Relaxed structures: Pm-3m YPd3(110) on P6322 Ni3N(0001)

4 cells of YPd3(110) on 5 of Ni3N(0001), with [001] along [1-100]; the film is strained by −1.1% and −3.1% in the plane and +2.2% along its normal. The learned potential PET-MAD placed the film on the substrate, for up to three pairs of terminations. DFT then relaxed up to 6 Å on each side of the interface, with the rest of the substrate held and the rest of the film rigid, and the same atoms of each slab alone.

The interface (30 N, 90 Ni, 48 Pd and 16 Y atoms), relaxed in r2SCAN+rVV10:
184
Lattice="0 7.9161 0 -11.4258 -3.958 0 0 0 38.4" pbc="T T F"
N -11.424 -1.321 7.447
N -6.853 -1.321 7.447
N -9.139 2.637 7.447
N -4.568 2.637 7.447
N -2.283 6.595 7.447
Ni -10.697 -2.639 8.338
Ni -8.356 -1.291 8.342
Ni -3.786 -1.291 8.342
Ni -10.651 -0.029 8.338
Ni -6.081 -0.029 8.338
Ni -1.51 -0.029 8.338
Ni -8.411 1.319 8.338
Ni -3.841 1.319 8.338
Ni -10.642 2.667 8.342
Ni -6.071 2.667 8.342
Ni -1.501 2.667 8.342
Ni -8.366 3.929 8.338
Ni -3.796 3.929 8.338
Ni -6.126 5.277 8.338
Ni -1.556 5.277 8.338
N -9.141 -2.637 9.375
N -6.856 1.321 9.375
N -2.286 1.321 9.375
N -4.571 5.279 9.375
N -0.001 5.279 9.375
Ni -9.88 -1.303 10.464
Ni -5.31 -1.303 10.464
Ni -7.643 0.013 10.468
Ni -3.073 0.013 10.468
Ni -9.902 1.293 10.467
Ni -5.331 1.293 10.467
Ni -0.761 1.293 10.467
Ni -7.595 2.655 10.464
Ni -3.025 2.655 10.464
Ni -9.928 3.971 10.468
Ni -5.358 3.971 10.468
Ni -0.787 3.971 10.468
Ni -7.616 5.251 10.467
Ni -3.046 5.251 10.467
Ni -0.74 6.613 10.464
N -6.855 -1.318 11.508
N -9.14 2.64 11.508
N -4.57 2.64 11.508
N 0 2.64 11.508
N -2.285 6.598 11.508
Ni -10.677 -2.661 12.561
Ni -8.392 -1.297 12.561
Ni -3.822 -1.297 12.561
Ni -10.638 0 12.561
Ni -6.068 0 12.561
Ni -1.497 0 12.561
Ni -8.392 1.297 12.561
Ni -3.822 1.297 12.561
Ni -10.677 2.661 12.561
Ni -6.107 2.661 12.561
Ni -1.536 2.661 12.561
Ni -8.353 3.958 12.561
Ni -3.783 3.958 12.561
Ni -6.107 5.255 12.561
Ni -1.536 5.255 12.561
N -9.141 -2.639 13.618
N -6.856 1.319 13.618
N -2.285 1.319 13.618
N -4.57 5.277 13.618
N 0 5.277 13.618
Ni -0.735 1.306 14.64
Ni -0.777 3.954 14.648
Ni -3.034 5.248 14.639
Ni -9.86 -1.293 14.679
Ni -5.34 -1.314 14.687
Ni -7.636 0.012 14.702
Ni -3.084 0.006 14.655
Ni -9.888 1.31 14.675
Ni -5.336 1.29 14.674
Ni -7.6 2.646 14.701
Ni -3.052 2.646 14.667
Ni -9.902 3.956 14.685
Ni -5.37 3.967 14.683
Ni -7.619 5.264 14.691
Ni -0.73 6.626 14.655
N -11.4 -1.309 15.71
N -4.595 2.636 15.734
N -2.282 6.601 15.686
N -6.867 -1.316 15.768
N -9.129 2.635 15.767
Ni -10.675 -2.664 16.74
Ni -1.476 0.022 16.707
Ni -1.518 2.634 16.72
Ni -3.781 3.98 16.726
Ni -1.538 5.25 16.691
Ni -3.807 6.584 16.732
Ni -8.385 -1.335 16.846
Ni -10.641 0.029 16.765
Ni -6.105 0.024 16.819
Ni -8.403 1.303 16.838
Ni -3.862 1.277 16.754
Ni -10.68 2.612 16.785
Ni -6.11 2.606 16.823
Ni -8.38 3.968 16.839
Ni -6.148 5.243 16.808
N -2.262 1.309 17.828
N -4.569 5.267 17.872
N 0.001 5.256 17.933
N -9.158 -2.649 17.988
N -6.853 1.313 18.005
Ni -10.097 -1.303 18.741
Ni -3.064 -0.016 18.705
Ni -3.061 2.638 18.695
Ni -0.987 3.979 18.71
Ni -0.97 6.562 18.698
Ni -5.276 -1.262 18.752
Ni -5.311 3.908 18.764
Ni -10.121 3.951 18.759
Ni -7.699 -0.017 18.885
Ni -0.809 1.297 18.923
Ni -7.679 2.661 18.875
Ni -3.076 5.263 18.915
Ni -9.98 1.298 19.037
Ni -7.671 -2.654 19.061
Ni -5.379 1.3 19.087
Pd -0.333 3.099 20.825
Pd -3.655 3.396 20.849
Pd -0.339 7.362 20.84
Pd -9.109 -0.751 20.885
Pd -6.311 -0.797 20.883
Pd -3.652 -0.837 20.852
Pd -9.111 3.295 20.875
Pd -6.306 3.338 20.892
Y -2.062 1.277 22.008
Y -1.934 5.232 21.999
Pd -10.559 1.272 22.108
Y -7.704 1.272 22.11
Pd -4.876 1.277 22.104
Pd -10.525 -2.686 22.33
Y -7.723 5.231 22.327
Pd -4.895 5.234 22.338
Pd -3.397 -0.694 23.642
Pd -3.397 3.244 23.643
Pd -0.599 3.256 23.631
Pd -0.603 7.207 23.635
Pd -9.137 -0.657 23.713
Pd -6.287 -0.662 23.715
Pd -9.139 3.201 23.709
Pd -6.288 3.212 23.717
Y -10.601 1.274 25.127
Y -4.828 1.274 25.13
Pd -1.994 1.275 25.101
Pd -2.004 5.231 25.098
Y -10.583 -2.685 25.153
Pd -7.712 1.274 25.157
Pd -7.715 5.231 25.178
Y -4.842 5.232 25.156
Pd -9.143 -0.705 26.604
Pd -6.285 -0.706 26.605
Pd -3.43 -0.705 26.604
Pd -9.143 3.253 26.604
Pd -6.285 3.252 26.605
Pd -3.43 3.253 26.604
Pd -0.572 3.252 26.605
Pd -0.572 7.21 26.605
Pd -10.57 -2.684 28.11
Pd -10.57 1.274 28.11
Y -7.714 1.273 28.055
Pd -4.857 1.274 28.11
Y -2.002 1.273 28.055
Y -7.714 5.231 28.055
Pd -4.857 5.232 28.11
Y -2.002 5.231 28.055
Pd -9.16 -0.705 29.588
Pd -6.268 -0.703 29.592
Pd -3.447 -0.705 29.588
Pd -9.16 3.253 29.588
Pd -6.268 3.255 29.592
Pd -3.447 3.253 29.588
Pd -0.555 3.255 29.592
Pd -0.555 7.213 29.592
Pd -7.713 1.274 30.897
Pd -2 1.274 30.897
Pd -7.713 5.232 30.897
Pd -2 5.232 30.897
Y -10.566 -2.68 30.965
Y -10.566 1.278 30.965
Y -4.853 1.278 30.965
Y -4.853 5.236 30.965

The strained slab of Pm-3m YPd3(110) alone (48 Pd and 16 Y atoms), relaxed in r2SCAN+rVV10:
64
Lattice="0 7.9161 0 -11.4258 -3.958 0 0 0 24" pbc="T T F"
Pd -9.179 -0.711 6.954
Pd -6.246 -0.713 6.954
Pd -3.466 -0.711 6.954
Pd -9.179 3.247 6.954
Pd -6.246 3.245 6.954
Pd -3.466 3.247 6.954
Pd -0.533 3.245 6.954
Pd -0.533 7.203 6.954
Pd -10.569 -2.691 8.311
Pd -10.569 1.267 8.311
Y -7.713 1.267 8.272
Pd -4.856 1.267 8.311
Y -2 1.267 8.272
Y -7.713 5.225 8.272
Pd -4.856 5.225 8.311
Y -2 5.225 8.272
Pd -9.135 -0.713 9.776
Pd -6.29 -0.711 9.776
Pd -3.422 -0.714 9.776
Pd -9.135 3.245 9.776
Pd -6.29 3.247 9.776
Pd -3.422 3.245 9.776
Pd -0.578 3.247 9.776
Pd -0.578 7.205 9.776
Y -10.569 -2.691 11.223
Y -10.569 1.267 11.223
Pd -7.713 1.267 11.238
Y -4.856 1.267 11.223
Pd -2 1.267 11.238
Pd -7.713 5.225 11.238
Y -4.856 5.225 11.223
Pd -2 5.225 11.238
Pd -9.142 -0.712 12.689
Pd -6.283 -0.713 12.69
Pd -3.429 -0.712 12.689
Pd -9.142 3.246 12.689
Pd -6.283 3.245 12.69
Pd -3.429 3.246 12.689
Pd -0.57 3.245 12.69
Pd -0.57 7.203 12.69
Y -7.713 1.266 14.14
Y -2 1.266 14.14
Y -7.713 5.224 14.14
Y -2 5.224 14.14
Pd -10.569 -2.691 14.195
Pd -10.569 1.267 14.195
Pd -4.856 1.267 14.195
Pd -4.856 5.225 14.195
Pd -9.159 -0.712 15.673
Pd -6.267 -0.71 15.677
Pd -3.446 -0.712 15.673
Pd -9.159 3.246 15.673
Pd -6.267 3.248 15.677
Pd -3.446 3.246 15.673
Pd -0.554 3.248 15.677
Pd -0.554 7.206 15.677
Y -10.565 -2.687 17.05
Y -10.565 1.271 17.05
Pd -7.711 1.267 16.982
Y -4.852 1.271 17.05
Pd -1.998 1.267 16.982
Pd -7.711 5.225 16.982
Y -4.852 5.229 17.05
Pd -1.998 5.225 16.982

The interface (30 N, 90 Ni, 48 Pd and 16 Y atoms), relaxed in r2SCAN+rVV10:
184
Lattice="0 7.9161 0 -11.4258 -3.958 0 0 0 38.4" pbc="T T F"
N -11.424 -1.321 7.119
N -6.853 -1.321 7.119
N -9.139 2.637 7.119
N -4.568 2.637 7.119
N -2.283 6.595 7.119
Ni -10.697 -2.639 8.01
Ni -8.356 -1.291 8.014
Ni -3.786 -1.291 8.014
Ni -10.651 -0.029 8.01
Ni -6.081 -0.029 8.01
Ni -1.51 -0.029 8.01
Ni -8.411 1.319 8.01
Ni -3.841 1.319 8.01
Ni -10.642 2.667 8.014
Ni -6.071 2.667 8.014
Ni -1.501 2.667 8.014
Ni -8.366 3.929 8.01
Ni -3.796 3.929 8.01
Ni -6.126 5.277 8.01
Ni -1.556 5.277 8.01
N -9.141 -2.637 9.047
N -6.856 1.321 9.047
N -2.286 1.321 9.047
N -4.571 5.279 9.047
N -0.001 5.279 9.047
Ni -9.88 -1.303 10.136
Ni -5.31 -1.303 10.136
Ni -7.643 0.013 10.14
Ni -3.073 0.013 10.14
Ni -9.902 1.293 10.139
Ni -5.331 1.293 10.139
Ni -0.761 1.293 10.139
Ni -7.595 2.655 10.136
Ni -3.025 2.655 10.136
Ni -9.928 3.971 10.14
Ni -5.358 3.971 10.14
Ni -0.787 3.971 10.14
Ni -7.616 5.251 10.139
Ni -3.046 5.251 10.139
Ni -0.74 6.613 10.136
N -6.855 -1.318 11.18
N -9.14 2.64 11.18
N -4.57 2.64 11.18
N 0 2.64 11.18
N -2.285 6.598 11.18
Ni -10.677 -2.661 12.233
Ni -8.392 -1.297 12.233
Ni -3.822 -1.297 12.233
Ni -10.638 0 12.233
Ni -6.068 0 12.233
Ni -1.497 0 12.233
Ni -8.392 1.297 12.233
Ni -3.822 1.297 12.233
Ni -10.677 2.661 12.233
Ni -6.107 2.661 12.233
Ni -1.536 2.661 12.233
Ni -8.353 3.958 12.233
Ni -3.783 3.958 12.233
Ni -6.107 5.255 12.233
Ni -1.536 5.255 12.233
N -9.141 -2.639 13.29
N -6.856 1.319 13.29
N -2.285 1.319 13.29
N -4.57 5.277 13.29
N 0 5.277 13.29
Ni -9.883 -1.293 14.344
Ni -5.339 -1.318 14.337
Ni -7.649 0.002 14.347
Ni -3.062 0 14.331
Ni -5.318 1.279 14.317
Ni -0.749 1.315 14.338
Ni -3.017 2.668 14.329
Ni -5.363 3.953 14.324
Ni -0.786 3.971 14.336
Ni -3.029 5.269 14.335
Ni -0.738 6.628 14.336
Ni -9.897 1.316 14.365
Ni -7.617 2.642 14.371
Ni -9.909 3.968 14.378
Ni -7.62 5.233 14.351
N -11.424 -1.289 15.395
N -6.878 -1.346 15.397
N -4.561 2.624 15.354
N -2.275 6.616 15.401
N -9.142 2.642 15.457
Ni -10.659 -2.584 16.439
Ni -3.849 -1.308 16.403
Ni -6.088 -0.023 16.406
Ni -1.452 0.027 16.432
Ni -3.8 1.296 16.394
Ni -6.066 2.604 16.416
Ni -3.819 3.949 16.399
Ni -6.142 5.2 16.439
Ni -1.493 5.284 16.426
Ni -8.39 -1.316 16.488
Ni -10.661 0.02 16.464
Ni -8.385 1.306 16.505
Ni -10.691 2.661 16.486
Ni -1.536 2.688 16.455
Ni -8.375 3.943 16.552
N -2.293 1.37 17.532
N -4.594 5.267 17.515
N -9.141 -2.602 17.644
N -6.806 1.266 17.568
N -0.033 5.29 17.612
Ni -3.014 -0.051 18.349
Ni -2.962 5.188 18.327
Ni -5.474 -1.369 18.465
Ni -7.651 -0.025 18.545
Ni -5.221 1.129 18.472
Ni -9.887 1.229 18.498
Ni -7.276 2.716 18.512
Ni -10.212 4.103 18.453
Ni -9.852 -1.25 18.635
Ni -0.839 1.398 18.59
Ni -3.149 2.622 18.566
Ni -0.813 3.946 18.565
Ni -5.235 3.989 18.622
Ni -7.601 5.247 18.633
Ni -0.834 6.57 18.64
Pd -9 2.891 20.175
Pd -3.766 6.571 20.262
Pd -5.539 2.452 20.555
Pd -0.074 2.68 20.624
Pd -6.082 -0.136 20.655
Pd -0.147 0.059 20.708
Pd -11.393 1.35 20.859
Y -2.666 4.385 20.978
Pd -5.981 5.045 20.973
Y -2.908 1.014 21.105
Y -8.855 -2.706 21.198
Y -8.649 0.605 21.221
Pd -7.299 2.939 22.57
Pd -1.662 6.746 22.604
Pd -10.067 2.858 22.733
Pd -4.439 -1.145 22.783
Pd -4.322 2.908 22.814
Pd -7.274 -1.152 22.857
Pd -10.144 -1.044 22.915
Pd -1.54 2.812 22.881
Pd -3.001 0.827 24.143
Y -5.843 0.916 24.117
Y -0.149 0.791 24.164
Pd -8.669 0.93 24.172
Pd -8.721 4.806 24.184
Y -5.851 4.804 24.221
Pd -2.976 4.859 24.169
Y -0.147 4.908 24.198
Pd -10.136 -1.103 25.656
Pd -7.279 -1.103 25.656
Pd -4.423 -1.103 25.656
Pd -10.136 2.855 25.656
Pd -7.279 2.855 25.656
Pd -4.423 2.855 25.656
Pd -1.567 2.855 25.656
Pd -1.567 6.813 25.656
Y -8.701 0.876 27.1
Y -2.989 0.876 27.1
Y -8.701 4.834 27.1
Y -2.989 4.834 27.1
Pd -5.839 0.877 27.153
Pd -0.126 0.877 27.153
Pd -5.839 4.835 27.153
Pd -0.126 4.835 27.153
Pd -10.174 -1.102 28.596
Pd -7.253 -1.102 28.585
Pd -4.461 -1.102 28.596
Pd -10.174 2.856 28.596
Pd -7.253 2.856 28.585
Pd -4.461 2.856 28.596
Pd -1.54 2.856 28.585
Pd -1.54 6.814 28.585
Pd -8.765 0.877 29.916
Pd -3.052 0.877 29.916
Pd -8.765 4.835 29.916
Pd -3.052 4.835 29.916
Y -5.846 0.876 30.18
Y -0.133 0.876 30.18
Y -5.846 4.834 30.18
Y -0.133 4.834 30.18
Pd -7.603 -1.102 31.31
Pd -7.603 2.856 31.31
Pd -1.89 2.856 31.31
Pd -1.89 6.814 31.31

The strained slab of Pm-3m YPd3(110) alone (48 Pd and 16 Y atoms), relaxed in r2SCAN+rVV10:
64
Lattice="0 7.9161 0 -11.4258 -3.958 0 0 0 25.6" pbc="T T F"
Pd -4.13 -1.367 7.02
Pd -1.464 6.815 7.341
Pd -10.205 2.879 7.369
Pd -5.764 2.471 7.952
Pd -6.018 -0.1 8.291
Y -3.143 0.837 8.592
Y -8.592 0.935 8.635
Y -8.66 4.846 8.598
Y -2.935 4.764 8.626
Pd -5.852 5.04 8.646
Pd -0.153 0.944 8.684
Pd -0.083 4.77 8.689
Pd -10.12 -1.098 10.049
Pd -1.567 2.824 10.067
Pd -10.1 2.868 10.082
Pd -7.269 2.927 10.109
Pd -1.565 6.827 10.078
Pd -7.39 -1.15 10.232
Pd -4.362 -1.145 10.165
Pd -4.377 2.897 10.157
Pd -8.704 0.909 11.544
Y -5.852 0.88 11.522
Pd -2.998 0.878 11.542
Y -0.135 0.879 11.594
Pd -8.732 4.813 11.564
Y -5.846 4.843 11.647
Pd -2.965 4.83 11.561
Y -0.13 4.839 11.584
Pd -10.137 -1.098 13.038
Pd -7.28 -1.098 13.038
Pd -4.424 -1.098 13.038
Pd -10.137 2.86 13.038
Pd -7.28 2.86 13.038
Pd -4.424 2.86 13.038
Pd -1.567 2.86 13.038
Pd -1.567 6.818 13.038
Y -8.702 0.881 14.481
Pd -5.84 0.882 14.535
Y -2.989 0.881 14.481
Pd -0.127 0.882 14.535
Y -8.702 4.839 14.481
Pd -5.84 4.84 14.535
Y -2.989 4.839 14.481
Pd -0.127 4.84 14.535
Pd -10.174 -1.097 15.977
Pd -7.253 -1.096 15.966
Pd -4.462 -1.097 15.977
Pd -10.174 2.862 15.977
Pd -7.253 2.862 15.966
Pd -4.462 2.861 15.977
Pd -1.54 2.862 15.966
Pd -1.54 6.82 15.966
Pd -8.766 0.883 17.297
Pd -3.053 0.883 17.297
Pd -8.766 4.841 17.297
Pd -3.053 4.841 17.297
Y -5.847 0.882 17.562
Y -0.134 0.882 17.562
Y -5.847 4.84 17.562
Y -0.134 4.84 17.562
Pd -7.604 -1.097 18.691
Pd -7.604 2.861 18.691
Pd -1.891 2.861 18.691
Pd -1.891 6.819 18.691

The interface (30 N, 90 Ni, 48 Pd and 16 Y atoms), relaxed in r2SCAN+rVV10:
184
Lattice="0 7.9161 0 -11.4258 -3.958 0 0 0 38.4" pbc="T T F"
N -11.424 -1.321 7.339
N -6.853 -1.321 7.339
N -9.139 2.637 7.339
N -4.568 2.637 7.339
N -2.283 6.595 7.339
Ni -10.697 -2.639 8.23
Ni -8.356 -1.291 8.234
Ni -3.786 -1.291 8.234
Ni -10.651 -0.029 8.23
Ni -6.081 -0.029 8.23
Ni -1.51 -0.029 8.23
Ni -8.411 1.319 8.23
Ni -3.841 1.319 8.23
Ni -10.642 2.667 8.234
Ni -6.071 2.667 8.234
Ni -1.501 2.667 8.234
Ni -8.366 3.929 8.23
Ni -3.796 3.929 8.23
Ni -6.126 5.277 8.23
Ni -1.556 5.277 8.23
N -9.141 -2.637 9.267
N -6.856 1.321 9.267
N -2.286 1.321 9.267
N -4.571 5.279 9.267
N -0.001 5.279 9.267
Ni -9.88 -1.303 10.356
Ni -5.31 -1.303 10.356
Ni -7.643 0.013 10.361
Ni -3.073 0.013 10.361
Ni -9.902 1.293 10.36
Ni -5.331 1.293 10.36
Ni -0.761 1.293 10.36
Ni -7.595 2.655 10.356
Ni -3.025 2.655 10.356
Ni -9.928 3.971 10.361
Ni -5.358 3.971 10.361
Ni -0.787 3.971 10.361
Ni -7.616 5.251 10.36
Ni -3.046 5.251 10.36
Ni -0.74 6.613 10.356
N -6.855 -1.318 11.4
N -9.14 2.64 11.4
N -4.57 2.64 11.4
N 0 2.64 11.4
N -2.285 6.598 11.4
Ni -10.677 -2.661 12.453
Ni -8.392 -1.297 12.453
Ni -3.822 -1.297 12.453
Ni -10.638 0 12.453
Ni -6.068 0 12.453
Ni -1.497 0 12.453
Ni -8.392 1.297 12.453
Ni -3.822 1.297 12.453
Ni -10.677 2.661 12.453
Ni -6.107 2.661 12.453
Ni -1.536 2.661 12.453
Ni -8.353 3.958 12.453
Ni -3.783 3.958 12.453
Ni -6.107 5.255 12.453
Ni -1.536 5.255 12.453
N -9.141 -2.639 13.51
N -6.856 1.319 13.51
N -2.285 1.319 13.51
N -4.57 5.277 13.51
N 0 5.277 13.51
Ni -9.88 -1.289 14.549
Ni -9.879 1.296 14.527
Ni -0.762 1.286 14.546
Ni -9.918 3.948 14.538
Ni -7.594 5.269 14.55
Ni -5.287 -1.29 14.577
Ni -7.622 0 14.562
Ni -3.07 0.015 14.595
Ni -5.323 1.31 14.583
Ni -3.037 2.646 14.603
Ni -7.575 2.666 14.564
Ni -5.331 3.955 14.588
Ni -0.817 3.965 14.555
Ni -3.055 5.262 14.584
Ni -0.778 6.606 14.564
N -6.815 -1.307 15.619
N -9.127 2.635 15.593
N -0.012 2.64 15.577
N -4.566 2.633 15.673
N -2.306 6.605 15.653
Ni -10.683 -2.688 16.552
Ni -8.345 -1.333 16.648
Ni -10.671 0.04 16.581
Ni -8.386 1.297 16.631
Ni -10.697 2.613 16.583
Ni -8.31 3.959 16.639
Ni -6.083 5.256 16.641
Ni -6.081 0.017 16.71
Ni -1.501 0.007 16.706
Ni -3.817 1.301 16.733
Ni -6.1 2.615 16.72
Ni -1.487 2.6 16.709
Ni -1.587 5.234 16.672
Ni -3.818 6.574 16.748
Ni -3.814 3.962 16.753
N -9.107 -2.653 17.722
N -0.033 5.267 17.746
N -6.897 1.295 17.866
N -2.237 1.307 17.874
N -4.584 5.262 17.9
Ni -10.036 -1.301 18.474
Ni -10.03 3.912 18.484
Ni -5.511 -1.332 18.726
Ni -3.082 -0.058 18.714
Ni -7.814 -0.018 18.69
Ni -9.92 1.303 18.714
Ni -7.793 2.632 18.684
Ni -3.044 2.69 18.715
Ni -0.751 3.926 18.69
Ni -5.552 3.967 18.731
Ni -0.736 6.613 18.69
Ni -5.367 1.298 18.874
Ni -7.779 -2.654 18.968
Ni -0.764 1.298 18.98
Ni -3.091 5.261 18.984
Pd -7.108 -0.878 20.873
Y -10.029 -0.671 20.939
Pd -1.539 3.218 20.887
Y -10.042 3.276 20.946
Pd -7.108 3.482 20.876
Pd -1.554 7.304 20.881
Y -4.332 3.266 21.043
Y -4.338 -0.656 21.051
Pd -8.565 1.303 22.293
Pd -0.07 1.304 22.343
Pd -0.073 5.259 22.325
Pd -8.606 -2.657 22.399
Pd -5.811 1.308 22.35
Pd -2.86 5.261 22.35
Pd -2.884 1.304 22.453
Pd -5.739 5.259 22.491
Pd -10.039 -0.659 23.809
Pd -10.041 3.264 23.811
Y -7.195 -0.667 23.9
Pd -4.323 -0.666 23.875
Y -7.195 3.272 23.902
Pd -4.321 3.271 23.873
Y -1.455 3.292 23.904
Y -1.455 7.23 23.903
Pd -8.628 -2.656 25.312
Pd -8.628 1.302 25.311
Pd -5.748 1.302 25.318
Pd -2.894 1.302 25.337
Pd -0.021 1.303 25.301
Pd -5.752 5.26 25.34
Pd -2.906 5.261 25.311
Pd -0.025 5.26 25.318
Y -10.038 -0.678 26.81
Pd -7.182 -0.676 26.77
Y -4.325 -0.678 26.81
Y -10.038 3.28 26.81
Pd -7.182 3.282 26.77
Y -4.325 3.28 26.81
Pd -1.469 3.282 26.77
Pd -1.469 7.24 26.77
Pd -8.597 -2.654 28.23
Pd -8.597 1.304 28.23
Pd -5.764 1.303 28.231
Pd -2.884 1.304 28.23
Pd -0.051 1.303 28.231
Pd -5.764 5.261 28.231
Pd -2.884 5.262 28.23
Pd -0.051 5.261 28.231
Pd -10.037 -0.675 29.687
Pd -4.324 -0.675 29.687
Pd -10.037 3.283 29.687
Pd -4.324 3.283 29.687
Y -7.18 -0.677 29.75
Y -7.18 3.281 29.75
Y -1.467 3.281 29.75
Y -1.467 7.239 29.75
Pd -11.422 -2.656 31.067
Pd -8.657 -2.655 31.063
Pd -11.422 1.302 31.067
Pd -8.657 1.303 31.063
Pd -5.709 1.302 31.067
Pd -2.944 1.303 31.063
Pd -5.709 5.26 31.067
Pd -2.944 5.261 31.063

The strained slab of Pm-3m YPd3(110) alone (48 Pd and 16 Y atoms), relaxed in r2SCAN+rVV10:
64
Lattice="0 7.9161 0 -11.4258 -3.958 0 0 0 24" pbc="T T F"
Y -10.036 -0.686 6.99
Pd -7.18 -0.687 7.004
Y -4.323 -0.686 6.99
Y -10.036 3.272 6.99
Pd -7.18 3.271 7.004
Y -4.323 3.272 6.99
Pd -1.467 3.271 7.004
Pd -1.467 7.229 7.004
Pd -8.613 -2.665 8.306
Pd -8.613 1.293 8.306
Pd -5.747 1.292 8.306
Pd -2.9 1.293 8.306
Pd -0.034 1.292 8.306
Pd -5.747 5.25 8.306
Pd -0.034 5.25 8.306
Pd -2.9 5.251 8.306
Pd -10.037 -0.687 9.803
Pd -4.324 -0.687 9.803
Pd -10.037 3.272 9.803
Pd -4.324 3.272 9.803
Y -7.18 -0.687 9.882
Y -7.18 3.271 9.882
Y -1.467 3.271 9.882
Y -1.467 7.229 9.882
Pd -8.619 -2.665 11.297
Pd -8.619 1.293 11.297
Pd -5.743 1.291 11.297
Pd -2.906 1.293 11.297
Pd -0.03 1.291 11.297
Pd -5.743 5.249 11.297
Pd -0.03 5.249 11.297
Pd -2.906 5.251 11.297
Y -10.038 -0.688 12.792
Pd -7.182 -0.687 12.752
Y -4.325 -0.688 12.792
Y -10.038 3.27 12.792
Pd -7.182 3.271 12.752
Y -4.325 3.27 12.792
Pd -1.469 3.271 12.752
Pd -1.469 7.229 12.752
Pd -8.597 -2.664 14.211
Pd -8.597 1.294 14.211
Pd -5.763 1.293 14.212
Pd -2.884 1.294 14.211
Pd -0.05 1.293 14.212
Pd -5.763 5.251 14.212
Pd -2.884 5.252 14.211
Pd -0.05 5.251 14.212
Pd -10.036 -0.686 15.669
Y -7.179 -0.687 15.732
Pd -4.324 -0.686 15.669
Pd -10.036 3.273 15.669
Y -7.179 3.271 15.732
Pd -4.324 3.272 15.669
Y -1.467 3.271 15.732
Y -1.467 7.229 15.732
Pd -11.421 -2.667 17.048
Pd -8.656 -2.665 17.044
Pd -11.421 1.291 17.048
Pd -8.656 1.293 17.044
Pd -5.708 1.291 17.048
Pd -2.943 1.293 17.044
Pd -5.708 5.249 17.048
Pd -2.943 5.251 17.044
